Relaxed structures from a DFT study of an adlayer of atomic O on Si-terminated MnP-type RhSi(011) (axes b < a < c)

They can include metastable forms and reference structures, such as a clean host or a free molecule. Learned potentials proposed many of the starting structures, and made any amorphous part.

A slab (ORh48Si48), relaxed in rev-vdW-DF2 with the first 48 atoms held:
97
Lattice="13.2151 0 0 -5.5688 11.9845 0 0 0 22.5" pbc="T T F"
Si 12.645 1.027 6
Si 5.431 1.414 6
Si 7.949 4.023 6
Si 0.735 4.41 6
Si 3.253 7.019 6
Si 9.255 7.406 6
Si -1.443 10.016 6
Si 4.559 10.403 6
Rh 10.353 0.718 6.726
Rh 1.421 2.201 6.726
Rh 5.657 3.714 6.726
Rh 9.94 5.197 6.726
Rh 0.961 6.71 6.726
Rh 5.244 8.194 6.726
Rh -3.735 9.707 6.726
Rh 0.548 11.19 6.726
Rh 3.475 0.243 6.992
Rh 7.711 1.756 6.992
Rh -1.221 3.239 6.992
Rh 3.015 4.752 6.992
Rh 7.298 6.235 6.992
Rh -1.681 7.748 6.992
Rh 2.602 9.231 6.992
Rh 6.838 10.744 6.992
Si 3.701 2.543 7.718
Si 9.702 2.93 7.718
Si -0.995 5.539 7.718
Si 5.006 5.926 7.718
Si 7.524 8.535 7.718
Si 0.31 8.922 7.718
Si 2.828 11.531 7.718
Si -4.386 11.918 7.718
Si 0.161 2.173 8.795
Si 6.162 2.559 8.795
Si 8.68 5.169 8.795
Si 1.466 5.556 8.795
Si 3.984 8.165 8.795
Si -3.23 8.552 8.795
Si -0.712 11.161 8.795
Si 5.289 11.548 8.795
Rh 6.848 0.35 9.521
Rh 11.084 1.863 9.521
Rh 2.152 3.346 9.521
Rh 6.388 4.859 9.521
Rh -2.544 6.343 9.521
Rh 1.692 7.856 9.521
Rh 5.975 9.339 9.521
Rh -3.004 10.852 9.521
Rh 4.222 1.395 9.732
Rh 8.439 2.918 9.732
Rh -0.473 4.389 9.734
Rh 3.744 5.912 9.731
Rh -0.954 8.907 9.722
Rh 3.349 10.384 9.735
Rh 7.566 11.914 9.712
Rh 8.07 7.427 9.796
Si 9.121 0.709 10.477
Si 1.922 1.08 10.49
Si 4.422 3.702 10.486
Si 10.448 4.073 10.48
Si -0.263 6.696 10.476
Si 5.745 7.082 10.479
Si 8.262 9.729 10.489
Si 1.052 10.069 10.479
Si -2.402 9.786 11.638
Si 5.599 0.456 11.667
Si 11.702 0.78 11.654
Si 0.92 3.446 11.673
Si 7.005 3.778 11.663
Si 9.434 6.418 11.655
Si 2.31 6.777 11.664
Si 4.738 9.437 11.663
Rh 3.296 0.148 12.246
Rh 7.113 6.142 12.246
Rh -1.686 7.557 12.235
Rh 6.833 10.547 12.195
Rh 7.704 1.572 12.258
Rh -1.385 3.153 12.258
Rh 3.01 4.564 12.267
Rh 2.433 9.149 12.259
Rh 0.7 1.143 12.512
Rh 5.01 2.633 12.503
Rh 9.232 4.153 12.504
Rh 0.316 5.626 12.498
Rh 4.532 7.156 12.499
Rh 8.836 8.563 12.49
Rh -0.169 10.142 12.491
Rh 4.132 11.616 12.49
Si 9.934 1.935 13.04
Si -1.979 5.327 13.046
Si 0.537 7.935 13.038
Si 1.826 11.325 13.041
Si 2.704 2.319 13.052
Si 5.233 4.942 13.054
Si 6.52 8.344 13.086
Si -4.191 10.973 13.265
O -3.929 9.759 14.282

A slab (ORh48Si48), relaxed in rev-vdW-DF2 with the first 48 atoms held:
97
Lattice="13.2151 0 0 -5.5688 11.9845 0 0 0 22.5" pbc="T T F"
Si 12.645 1.027 6
Si 5.431 1.414 6
Si 7.949 4.023 6
Si 0.735 4.41 6
Si 3.253 7.019 6
Si 9.255 7.406 6
Si -1.443 10.016 6
Si 4.559 10.403 6
Rh 10.353 0.718 6.726
Rh 1.421 2.201 6.726
Rh 5.657 3.714 6.726
Rh 9.94 5.197 6.726
Rh 0.961 6.71 6.726
Rh 5.244 8.194 6.726
Rh -3.735 9.707 6.726
Rh 0.548 11.19 6.726
Rh 3.475 0.243 6.992
Rh 7.711 1.756 6.992
Rh -1.221 3.239 6.992
Rh 3.015 4.752 6.992
Rh 7.298 6.235 6.992
Rh -1.681 7.748 6.992
Rh 2.602 9.231 6.992
Rh 6.838 10.744 6.992
Si 3.701 2.543 7.718
Si 9.702 2.93 7.718
Si -0.995 5.539 7.718
Si 5.006 5.926 7.718
Si 7.524 8.535 7.718
Si 0.31 8.922 7.718
Si 2.828 11.531 7.718
Si -4.386 11.918 7.718
Si 0.161 2.173 8.795
Si 6.162 2.559 8.795
Si 8.68 5.169 8.795
Si 1.466 5.556 8.795
Si 3.984 8.165 8.795
Si -3.23 8.552 8.795
Si -0.712 11.161 8.795
Si 5.289 11.548 8.795
Rh 6.848 0.35 9.521
Rh 11.084 1.863 9.521
Rh 2.152 3.346 9.521
Rh 6.388 4.859 9.521
Rh -2.544 6.343 9.521
Rh 1.692 7.856 9.521
Rh 5.975 9.339 9.521
Rh -3.004 10.852 9.521
Rh 4.226 1.397 9.736
Rh 8.437 2.925 9.726
Rh -0.47 4.392 9.731
Rh 3.736 5.913 9.717
Rh 8.05 7.388 9.714
Rh -0.953 8.913 9.73
Rh 3.352 10.382 9.732
Rh 7.568 11.905 9.731
Si 9.127 0.712 10.472
Si 1.926 1.086 10.49
Si 4.434 3.717 10.496
Si 10.449 4.079 10.469
Si -0.27 6.702 10.479
Si 5.75 7.069 10.461
Si 8.249 9.69 10.493
Si 1.054 10.071 10.482
Si 5.609 0.462 11.665
Si 11.716 0.793 11.667
Si 0.934 3.465 11.67
Si 6.949 3.816 11.699
Si 9.437 6.475 11.658
Si 2.314 6.779 11.656
Si 4.749 9.446 11.673
Si -2.386 9.789 11.666
Rh 7.712 1.583 12.234
Rh -1.381 3.17 12.249
Rh 3.025 4.568 12.232
Rh 7.143 6.163 12.19
Rh 3.305 0.17 12.269
Rh -1.68 7.579 12.261
Rh 2.44 9.16 12.251
Rh 6.837 10.562 12.265
Rh 4.54 7.143 12.447
Rh 0.722 1.183 12.513
Rh 5.023 2.624 12.466
Rh 9.225 4.168 12.469
Rh 0.317 5.642 12.496
Rh 8.838 8.642 12.524
Rh -0.155 10.161 12.506
Rh 4.144 11.632 12.49
Si 9.933 1.96 13.025
Si -1.992 5.342 13.032
Si 0.548 7.945 13.042
Si 1.844 11.342 13.041
Si 2.733 2.367 13.075
Si 6.526 8.3 13.068
Si -4.157 10.948 13.055
Si 5.19 4.971 13.401
O 5.542 4.866 14.915

A slab (ORh48Si48), relaxed in rev-vdW-DF2 with the first 48 atoms held:
97
Lattice="13.2151 0 0 -5.5688 11.9845 0 0 0 22.5" pbc="T T F"
Si 12.645 1.027 6
Si 5.431 1.414 6
Si 7.949 4.023 6
Si 0.735 4.41 6
Si 3.253 7.019 6
Si 9.255 7.406 6
Si -1.443 10.016 6
Si 4.559 10.403 6
Rh 10.353 0.718 6.726
Rh 1.421 2.201 6.726
Rh 5.657 3.714 6.726
Rh 9.94 5.197 6.726
Rh 0.961 6.71 6.726
Rh 5.244 8.194 6.726
Rh -3.735 9.707 6.726
Rh 0.548 11.19 6.726
Rh 3.475 0.243 6.992
Rh 7.711 1.756 6.992
Rh -1.221 3.239 6.992
Rh 3.015 4.752 6.992
Rh 7.298 6.235 6.992
Rh -1.681 7.748 6.992
Rh 2.602 9.231 6.992
Rh 6.838 10.744 6.992
Si 3.701 2.543 7.718
Si 9.702 2.93 7.718
Si -0.995 5.539 7.718
Si 5.006 5.926 7.718
Si 7.524 8.535 7.718
Si 0.31 8.922 7.718
Si 2.828 11.531 7.718
Si -4.386 11.918 7.718
Si 0.161 2.173 8.795
Si 6.162 2.559 8.795
Si 8.68 5.169 8.795
Si 1.466 5.556 8.795
Si 3.984 8.165 8.795
Si -3.23 8.552 8.795
Si -0.712 11.161 8.795
Si 5.289 11.548 8.795
Rh 6.848 0.35 9.521
Rh 11.084 1.863 9.521
Rh 2.152 3.346 9.521
Rh 6.388 4.859 9.521
Rh -2.544 6.343 9.521
Rh 1.692 7.856 9.521
Rh 5.975 9.339 9.521
Rh -3.004 10.852 9.521
Rh 4.22 1.391 9.729
Rh 8.43 2.918 9.73
Rh -0.478 4.385 9.736
Rh 3.744 5.914 9.731
Rh 8.045 7.382 9.74
Rh -0.953 8.906 9.734
Rh 3.351 10.38 9.734
Rh 7.567 11.9 9.725
Si 9.133 0.715 10.49
Si 1.924 1.08 10.474
Si 4.424 3.701 10.477
Si 10.44 4.079 10.496
Si -0.271 6.691 10.475
Si 5.748 7.074 10.487
Si 8.255 9.692 10.469
Si 1.056 10.069 10.484
Si 11.692 0.773 11.631
Si 7.005 3.789 11.629
Si 5.617 0.457 11.662
Si 0.895 3.441 11.654
Si 9.425 6.389 11.653
Si 2.304 6.774 11.659
Si 4.735 9.44 11.66
Si -2.381 9.763 11.661
Rh 3.31 0.155 12.249
Rh 7.66 1.529 12.246
Rh -1.697 7.537 12.247
Rh 6.838 10.551 12.246
Rh -1.416 3.109 12.268
Rh 2.999 4.563 12.253
Rh 7.113 6.155 12.272
Rh 2.433 9.143 12.267
Rh 0.708 1.148 12.492
Rh 5.007 2.642 12.493
Rh 9.254 4.183 12.507
Rh 0.306 5.617 12.499
Rh 4.523 7.154 12.504
Rh 8.837 8.605 12.474
Rh -0.155 10.155 12.503
Rh 4.153 11.639 12.49
Si 2.704 2.332 13.03
Si 5.231 4.936 13.041
Si 0.528 7.927 13.037
Si 6.53 8.328 13.044
Si -4.151 10.915 13.032
Si -1.974 5.303 13.095
Si 1.861 11.304 13.093
Si 10.073 1.858 13.354
O 8.742 2.537 14.025

A slab (ORh48Si48), relaxed in rev-vdW-DF2 with the first 48 atoms held:
97
Lattice="13.2151 0 0 -5.5688 11.9845 0 0 0 22.5" pbc="T T F"
Si 12.645 1.027 6
Si 5.431 1.414 6
Si 7.949 4.023 6
Si 0.735 4.41 6
Si 3.253 7.019 6
Si 9.255 7.406 6
Si -1.443 10.016 6
Si 4.559 10.403 6
Rh 10.353 0.718 6.726
Rh 1.421 2.201 6.726
Rh 5.657 3.714 6.726
Rh 9.94 5.197 6.726
Rh 0.961 6.71 6.726
Rh 5.244 8.194 6.726
Rh -3.735 9.707 6.726
Rh 0.548 11.19 6.726
Rh 3.475 0.243 6.992
Rh 7.711 1.756 6.992
Rh -1.221 3.239 6.992
Rh 3.015 4.752 6.992
Rh 7.298 6.235 6.992
Rh -1.681 7.748 6.992
Rh 2.602 9.231 6.992
Rh 6.838 10.744 6.992
Si 3.701 2.543 7.718
Si 9.702 2.93 7.718
Si -0.995 5.539 7.718
Si 5.006 5.926 7.718
Si 7.524 8.535 7.718
Si 0.31 8.922 7.718
Si 2.828 11.531 7.718
Si -4.386 11.918 7.718
Si 0.161 2.173 8.795
Si 6.162 2.559 8.795
Si 8.68 5.169 8.795
Si 1.466 5.556 8.795
Si 3.984 8.165 8.795
Si -3.23 8.552 8.795
Si -0.712 11.161 8.795
Si 5.289 11.548 8.795
Rh 6.848 0.35 9.521
Rh 11.084 1.863 9.521
Rh 2.152 3.346 9.521
Rh 6.388 4.859 9.521
Rh -2.544 6.343 9.521
Rh 1.692 7.856 9.521
Rh 5.975 9.339 9.521
Rh -3.004 10.852 9.521
Rh 4.226 1.402 9.738
Rh 8.446 2.913 9.73
Rh -0.469 4.384 9.725
Rh 3.747 5.92 9.698
Rh 8.042 7.382 9.725
Rh -0.961 8.921 9.716
Rh 3.347 10.367 9.703
Rh 7.566 11.905 9.723
Si -0.24 6.744 10.442
Si 9.129 0.688 10.481
Si 1.927 1.086 10.485
Si 4.395 3.733 10.492
Si 10.454 4.074 10.484
Si 5.724 7.071 10.467
Si 8.247 9.691 10.475
Si 1.061 10.042 10.457
Si 7.041 3.769 11.648
Si 4.74 9.427 11.64
Si -2.387 9.784 11.649
Si 5.629 0.457 11.664
Si 11.718 0.788 11.658
Si 0.961 3.456 11.662
Si 9.447 6.447 11.656
Rh 7.147 6.162 12.219
Rh -1.69 7.562 12.244
Rh 2.454 9.08 12.164
Rh 3.323 0.168 12.256
Rh 7.722 1.551 12.254
Rh -1.373 3.147 12.259
Rh 6.848 10.565 12.257
Rh 2.996 4.584 12.444
Rh 0.336 5.63 12.357
Rh 0.731 1.17 12.512
Rh 5.017 2.642 12.482
Rh 9.256 4.161 12.509
Rh 8.845 8.63 12.494
Rh -0.16 10.135 12.473
Rh 4.155 11.609 12.503
Rh 4.568 7.166 12.572
Si 9.949 1.933 13.047
Si 5.282 4.939 13.004
Si -1.923 5.34 13.013
Si 6.551 8.335 13.039
Si -4.144 10.938 13.04
Si 1.865 11.239 13.024
Si 2.721 2.338 13.088
Si 2.334 6.75 13.185
Si 0.367 8.007 13.295
O 1.432 7.451 14.501

A slab (O4Rh48Si48), relaxed in rev-vdW-DF2 with the first 48 atoms held:
100
Lattice="13.2151 0 0 -5.5688 11.9845 0 0 0 22.5" pbc="T T F"
Si 12.645 1.027 6
Si 5.431 1.414 6
Si 7.949 4.023 6
Si 0.735 4.41 6
Si 3.253 7.019 6
Si 9.255 7.406 6
Si -1.443 10.016 6
Si 4.559 10.403 6
Rh 10.353 0.718 6.726
Rh 1.421 2.201 6.726
Rh 5.657 3.714 6.726
Rh 9.94 5.197 6.726
Rh 0.961 6.71 6.726
Rh 5.244 8.194 6.726
Rh -3.735 9.707 6.726
Rh 0.548 11.19 6.726
Rh 3.475 0.243 6.992
Rh 7.711 1.756 6.992
Rh -1.221 3.239 6.992
Rh 3.015 4.752 6.992
Rh 7.298 6.235 6.992
Rh -1.681 7.748 6.992
Rh 2.602 9.231 6.992
Rh 6.838 10.744 6.992
Si 3.701 2.543 7.718
Si 9.702 2.93 7.718
Si -0.995 5.539 7.718
Si 5.006 5.926 7.718
Si 7.524 8.535 7.718
Si 0.31 8.922 7.718
Si 2.828 11.531 7.718
Si -4.386 11.918 7.718
Si 0.161 2.173 8.795
Si 6.162 2.559 8.795
Si 8.68 5.169 8.795
Si 1.466 5.556 8.795
Si 3.984 8.165 8.795
Si -3.23 8.552 8.795
Si -0.712 11.161 8.795
Si 5.289 11.548 8.795
Rh 6.848 0.35 9.521
Rh 11.084 1.863 9.521
Rh 2.152 3.346 9.521
Rh 6.388 4.859 9.521
Rh -2.544 6.343 9.521
Rh 1.692 7.856 9.521
Rh 5.975 9.339 9.521
Rh -3.004 10.852 9.521
Rh 4.22 1.389 9.731
Rh 3.741 5.911 9.731
Rh 8.043 7.381 9.731
Rh 7.564 11.903 9.731
Rh 8.466 2.958 9.777
Rh -0.448 4.429 9.777
Rh -0.926 8.95 9.777
Rh 3.375 10.422 9.777
Si 9.136 0.726 10.497
Si 1.923 1.075 10.472
Si 4.424 3.695 10.472
Si 10.46 4.096 10.497
Si -0.257 6.718 10.497
Si 5.746 7.067 10.472
Si 8.247 9.687 10.472
Si 1.068 10.089 10.497
Si 5.605 0.407 11.646
Si 11.658 0.76 11.646
Si 9.428 6.399 11.646
Si 2.266 6.753 11.646
Si 0.88 3.392 11.653
Si 6.965 3.725 11.653
Si 4.703 9.384 11.653
Si -2.427 9.717 11.653
Rh 3.283 0.128 12.229
Rh 7.685 1.491 12.187
Rh 11.765 3.103 12.187
Rh 2.992 4.529 12.229
Rh 7.106 6.12 12.229
Rh -1.707 7.483 12.187
Rh 2.374 9.096 12.187
Rh 6.815 10.521 12.229
Rh 0.682 1.12 12.481
Rh 4.988 2.588 12.481
Rh 9.142 4.098 12.502
Rh 0.3 5.524 12.502
Rh 4.505 7.112 12.48
Rh 8.811 8.58 12.48
Rh -0.25 10.09 12.502
Rh 4.123 11.516 12.502
Si 2.684 2.299 13.041
Si 5.213 4.901 13.041
Si 6.508 8.291 13.041
Si -4.179 10.893 13.041
Si 9.893 1.961 13.3
Si -1.954 5.304 13.3
Si 0.501 7.954 13.3
Si 1.869 11.296 13.3
O 10.136 0.716 14.285
O 10.029 5 14.285
O 0.745 6.708 14.285
O 0.637 10.993 14.285

A slab (O4Rh48Si48), relaxed in rev-vdW-DF2 with the first 48 atoms held:
100
Lattice="13.2151 0 0 -5.5688 11.9845 0 0 0 22.5" pbc="T T F"
Si 12.645 1.027 6
Si 5.431 1.414 6
Si 7.949 4.023 6
Si 0.735 4.41 6
Si 3.253 7.019 6
Si 9.255 7.406 6
Si -1.443 10.016 6
Si 4.559 10.403 6
Rh 10.353 0.718 6.726
Rh 1.421 2.201 6.726
Rh 5.657 3.714 6.726
Rh 9.94 5.197 6.726
Rh 0.961 6.71 6.726
Rh 5.244 8.194 6.726
Rh -3.735 9.707 6.726
Rh 0.548 11.19 6.726
Rh 3.475 0.243 6.992
Rh 7.711 1.756 6.992
Rh -1.221 3.239 6.992
Rh 3.015 4.752 6.992
Rh 7.298 6.235 6.992
Rh -1.681 7.748 6.992
Rh 2.602 9.231 6.992
Rh 6.838 10.744 6.992
Si 3.701 2.543 7.718
Si 9.702 2.93 7.718
Si -0.995 5.539 7.718
Si 5.006 5.926 7.718
Si 7.524 8.535 7.718
Si 0.31 8.922 7.718
Si 2.828 11.531 7.718
Si -4.386 11.918 7.718
Si 0.161 2.173 8.795
Si 6.162 2.559 8.795
Si 8.68 5.169 8.795
Si 1.466 5.556 8.795
Si 3.984 8.165 8.795
Si -3.23 8.552 8.795
Si -0.712 11.161 8.795
Si 5.289 11.548 8.795
Rh 6.848 0.35 9.521
Rh 11.084 1.863 9.521
Rh 2.152 3.346 9.521
Rh 6.388 4.859 9.521
Rh -2.544 6.343 9.521
Rh 1.692 7.856 9.521
Rh 5.975 9.339 9.521
Rh -3.004 10.852 9.521
Rh 4.233 1.395 9.718
Rh 3.742 5.911 9.727
Rh 8.045 7.384 9.737
Rh -0.947 8.924 9.722
Rh 8.436 2.917 9.757
Rh -0.453 4.421 9.787
Rh 3.369 10.407 9.779
Rh 7.585 11.937 9.783
Si 9.11 0.73 10.493
Si 1.951 1.093 10.476
Si 4.428 3.694 10.479
Si 10.44 4.083 10.488
Si -0.264 6.728 10.486
Si 5.755 7.057 10.48
Si 8.264 9.684 10.475
Si 1.068 10.059 10.498
Si 5.608 0.379 11.631
Si 11.638 0.748 11.628
Si 0.904 3.387 11.629
Si 2.295 6.758 11.648
Si 6.995 3.753 11.656
Si 9.43 6.414 11.677
Si 4.701 9.374 11.651
Si -2.403 9.738 11.658
Rh 3.285 0.128 12.176
Rh 7.657 1.543 12.221
Rh -1.436 3.097 12.218
Rh 2.988 4.513 12.221
Rh -1.692 7.522 12.197
Rh 6.821 10.503 12.208
Rh 7.121 6.117 12.252
Rh 2.386 9.088 12.269
Rh 4.1 11.511 12.422
Rh 0.631 1.096 12.457
Rh 4.989 2.576 12.473
Rh 9.215 4.126 12.506
Rh 0.304 5.528 12.46
Rh 4.529 7.11 12.494
Rh 8.826 8.593 12.493
Rh -0.181 10.11 12.476
Si 5.208 4.883 13.038
Si -2.005 5.308 13.092
Si 6.527 8.293 13.051
Si -4.146 10.9 13.078
Si 9.876 1.96 13.272
Si 2.755 2.273 13.253
Si 0.495 7.937 13.274
Si 1.819 11.211 13.323
O 7.153 0.575 14.166
O 10.148 0.692 14.212
O 1.517 2.032 14.244
O 0.76 6.697 14.26

A slab (O4Rh48Si48), relaxed in rev-vdW-DF2 with the first 48 atoms held:
100
Lattice="13.2151 0 0 -5.5688 11.9845 0 0 0 22.5" pbc="T T F"
Si 12.645 1.027 6
Si 5.431 1.414 6
Si 7.949 4.023 6
Si 0.735 4.41 6
Si 3.253 7.019 6
Si 9.255 7.406 6
Si -1.443 10.016 6
Si 4.559 10.403 6
Rh 10.353 0.718 6.726
Rh 1.421 2.201 6.726
Rh 5.657 3.714 6.726
Rh 9.94 5.197 6.726
Rh 0.961 6.71 6.726
Rh 5.244 8.194 6.726
Rh -3.735 9.707 6.726
Rh 0.548 11.19 6.726
Rh 3.475 0.243 6.992
Rh 7.711 1.756 6.992
Rh -1.221 3.239 6.992
Rh 3.015 4.752 6.992
Rh 7.298 6.235 6.992
Rh -1.681 7.748 6.992
Rh 2.602 9.231 6.992
Rh 6.838 10.744 6.992
Si 3.701 2.543 7.718
Si 9.702 2.93 7.718
Si -0.995 5.539 7.718
Si 5.006 5.926 7.718
Si 7.524 8.535 7.718
Si 0.31 8.922 7.718
Si 2.828 11.531 7.718
Si -4.386 11.918 7.718
Si 0.161 2.173 8.795
Si 6.162 2.559 8.795
Si 8.68 5.169 8.795
Si 1.466 5.556 8.795
Si 3.984 8.165 8.795
Si -3.23 8.552 8.795
Si -0.712 11.161 8.795
Si 5.289 11.548 8.795
Rh 6.848 0.35 9.521
Rh 11.084 1.863 9.521
Rh 2.152 3.346 9.521
Rh 6.388 4.859 9.521
Rh -2.544 6.343 9.521
Rh 1.692 7.856 9.521
Rh 5.975 9.339 9.521
Rh -3.004 10.852 9.521
Rh 3.738 5.916 9.711
Rh 8.041 7.383 9.733
Rh -0.952 8.915 9.715
Rh 7.564 11.9 9.726
Rh 4.244 1.425 9.796
Rh 8.46 2.956 9.768
Rh -0.449 4.43 9.777
Rh 3.37 10.415 9.795
Si 9.134 0.729 10.48
Si 1.919 1.081 10.471
Si 4.43 3.724 10.482
Si 10.456 4.097 10.49
Si -0.262 6.721 10.498
Si 5.739 7.065 10.486
Si 8.245 9.688 10.476
Si 1.044 10.065 10.491
Si 11.662 0.76 11.638
Si 6.938 3.746 11.629
Si 9.415 6.402 11.645
Si 2.265 6.747 11.646
Si 5.593 0.388 11.661
Si 0.877 3.39 11.651
Si 4.707 9.377 11.669
Si -2.403 9.72 11.664
Rh 3.265 0.119 12.227
Rh 7.684 1.504 12.172
Rh 11.762 3.106 12.183
Rh 2.984 4.519 12.176
Rh 7.089 6.104 12.229
Rh -1.716 7.499 12.184
Rh 2.379 9.092 12.232
Rh 6.812 10.518 12.23
Rh 0.677 1.125 12.478
Rh 4.986 2.535 12.483
Rh 9.127 4.088 12.482
Rh 0.284 5.523 12.504
Rh 4.492 7.098 12.496
Rh 8.808 8.584 12.48
Rh -0.196 10.111 12.508
Rh 4.126 11.529 12.472
Si -4.182 10.894 13.04
Si 2.667 2.317 13.09
Si 6.505 8.274 13.051
Si 1.814 11.291 13.102
Si 9.896 1.961 13.288
Si 5.161 4.954 13.266
Si -1.978 5.295 13.292
Si 0.468 7.95 13.273
O 10.134 0.72 14.274
O 5.43 3.737 14.272
O 9.995 5.006 14.269
O 0.724 6.725 14.279

A slab (O4Rh48Si48), relaxed in rev-vdW-DF2 with the first 48 atoms held:
100
Lattice="13.2151 0 0 -5.5688 11.9845 0 0 0 22.5" pbc="T T F"
Si 12.645 1.027 6
Si 5.431 1.414 6
Si 7.949 4.023 6
Si 0.735 4.41 6
Si 3.253 7.019 6
Si 9.255 7.406 6
Si -1.443 10.016 6
Si 4.559 10.403 6
Rh 10.353 0.718 6.726
Rh 1.421 2.201 6.726
Rh 5.657 3.714 6.726
Rh 9.94 5.197 6.726
Rh 0.961 6.71 6.726
Rh 5.244 8.194 6.726
Rh -3.735 9.707 6.726
Rh 0.548 11.19 6.726
Rh 3.475 0.243 6.992
Rh 7.711 1.756 6.992
Rh -1.221 3.239 6.992
Rh 3.015 4.752 6.992
Rh 7.298 6.235 6.992
Rh -1.681 7.748 6.992
Rh 2.602 9.231 6.992
Rh 6.838 10.744 6.992
Si 3.701 2.543 7.718
Si 9.702 2.93 7.718
Si -0.995 5.539 7.718
Si 5.006 5.926 7.718
Si 7.524 8.535 7.718
Si 0.31 8.922 7.718
Si 2.828 11.531 7.718
Si -4.386 11.918 7.718
Si 0.161 2.173 8.795
Si 6.162 2.559 8.795
Si 8.68 5.169 8.795
Si 1.466 5.556 8.795
Si 3.984 8.165 8.795
Si -3.23 8.552 8.795
Si -0.712 11.161 8.795
Si 5.289 11.548 8.795
Rh 6.848 0.35 9.521
Rh 11.084 1.863 9.521
Rh 2.152 3.346 9.521
Rh 6.388 4.859 9.521
Rh -2.544 6.343 9.521
Rh 1.692 7.856 9.521
Rh 5.975 9.339 9.521
Rh -3.004 10.852 9.521
Rh 8.442 2.928 9.713
Rh 3.739 5.915 9.709
Rh 8.048 7.386 9.736
Rh 7.563 11.902 9.724
Rh 4.245 1.428 9.798
Rh -0.455 4.417 9.781
Rh -0.957 8.908 9.754
Rh 3.373 10.415 9.797
Si 9.133 0.732 10.485
Si 1.921 1.08 10.475
Si 4.44 3.724 10.486
Si 10.456 4.067 10.501
Si -0.277 6.723 10.494
Si 5.743 7.065 10.479
Si 8.245 9.693 10.471
Si 1.052 10.071 10.484
Si 11.676 0.776 11.649
Si 6.974 3.757 11.635
Si 9.425 6.376 11.64
Si 2.276 6.75 11.633
Si -2.392 9.743 11.646
Si 5.607 0.396 11.661
Si 0.886 3.389 11.653
Si 4.717 9.379 11.665
Rh 3.278 0.123 12.231
Rh 7.697 1.528 12.179
Rh 3.002 4.525 12.172
Rh 7.103 6.113 12.221
Rh -1.734 7.537 12.22
Rh 2.391 9.097 12.224
Rh 6.818 10.524 12.232
Rh -1.439 3.107 12.274
Rh 0.279 5.528 12.424
Rh 0.695 1.127 12.489
Rh 4.999 2.541 12.489
Rh 9.2 4.117 12.474
Rh 4.503 7.099 12.49
Rh 8.821 8.588 12.46
Rh -0.178 10.118 12.503
Rh 4.128 11.528 12.475
Si 6.517 8.275 13.044
Si -4.176 10.897 13.036
Si 2.683 2.323 13.09
Si 1.819 11.304 13.103
Si 9.879 1.961 13.273
Si 5.195 4.958 13.262
Si -2.012 5.223 13.319
Si 0.501 7.948 13.271
O -2.241 6.574 14.161
O 0.752 6.68 14.219
O 10.131 0.73 14.27
O 5.438 3.736 14.272

A slab (O8Rh48Si48), relaxed in rev-vdW-DF2 with the first 48 atoms held:
104
Lattice="13.2151 0 0 -5.5688 11.9845 0 0 0 22.5" pbc="T T F"
Si 12.645 1.027 6
Si 5.431 1.414 6
Si 7.949 4.023 6
Si 0.735 4.41 6
Si 3.253 7.019 6
Si 9.255 7.406 6
Si -1.443 10.016 6
Si 4.559 10.403 6
Rh 10.353 0.718 6.726
Rh 1.421 2.201 6.726
Rh 5.657 3.714 6.726
Rh 9.94 5.197 6.726
Rh 0.961 6.71 6.726
Rh 5.244 8.194 6.726
Rh -3.735 9.707 6.726
Rh 0.548 11.19 6.726
Rh 3.475 0.243 6.992
Rh 7.711 1.756 6.992
Rh -1.221 3.239 6.992
Rh 3.015 4.752 6.992
Rh 7.298 6.235 6.992
Rh -1.681 7.748 6.992
Rh 2.602 9.231 6.992
Rh 6.838 10.744 6.992
Si 3.701 2.543 7.718
Si 9.702 2.93 7.718
Si -0.995 5.539 7.718
Si 5.006 5.926 7.718
Si 7.524 8.535 7.718
Si 0.31 8.922 7.718
Si 2.828 11.531 7.718
Si -4.386 11.918 7.718
Si 0.161 2.173 8.795
Si 6.162 2.559 8.795
Si 8.68 5.169 8.795
Si 1.466 5.556 8.795
Si 3.984 8.165 8.795
Si -3.23 8.552 8.795
Si -0.712 11.161 8.795
Si 5.289 11.548 8.795
Rh 6.848 0.35 9.521
Rh 11.084 1.863 9.521
Rh 2.152 3.346 9.521
Rh 6.388 4.859 9.521
Rh -2.544 6.343 9.521
Rh 1.692 7.856 9.521
Rh 5.975 9.339 9.521
Rh -3.004 10.852 9.521
Rh 4.209 1.372 9.732
Rh 8.033 7.356 9.705
Rh -0.946 8.943 9.712
Rh 7.581 11.947 9.727
Rh 8.466 2.955 9.778
Rh -0.444 4.429 9.783
Rh 3.768 5.937 9.789
Rh 3.369 10.408 9.763
Si 8.299 9.722 10.413
Si 1.046 10.072 10.449
Si 9.118 0.716 10.481
Si 1.932 1.055 10.512
Si 4.421 3.685 10.483
Si 10.46 4.087 10.504
Si -0.282 6.751 10.505
Si 5.767 7.077 10.534
Si 5.581 0.366 11.628
Si 11.615 0.763 11.605
Si 6.956 3.714 11.649
Si 9.377 6.351 11.623
Si 2.293 6.718 11.64
Si 0.878 3.335 11.654
Si 4.701 9.338 11.651
Rh 6.731 10.503 12.021
Rh 3.31 0.059 12.146
Rh 2.37 9.077 12.144
Rh 7.657 1.467 12.17
Rh 11.76 3.088 12.188
Rh 2.963 4.455 12.231
Rh 7.05 6 12.204
Rh -1.797 7.479 12.232
Rh 8.71 8.519 12.322
Rh -0.271 10.042 12.436
Rh 0.588 0.968 12.487
Rh 4.987 2.556 12.479
Rh 9.143 4.061 12.517
Rh 0.283 5.513 12.461
Rh 4.498 7.088 12.529
Rh 4.081 11.489 12.469
Si -2.554 9.677 12.86
Si 5.202 4.834 13.127
Si 2.747 2.19 13.219
Si 0.525 7.945 13.245
Si 9.845 1.915 13.293
Si -1.97 5.343 13.295
Si 1.816 11.241 13.279
Si -4.771 10.782 13.71
Si 6.781 8.934 13.754
O 5.646 7.88 14.143
O -3.12 10.756 14.088
O 1.579 1.791 14.247
O 10.147 0.669 14.256
O 10.04 4.956 14.28
O 0.713 6.71 14.252
O 0.616 10.977 14.304
O 7.6 9.883 14.881
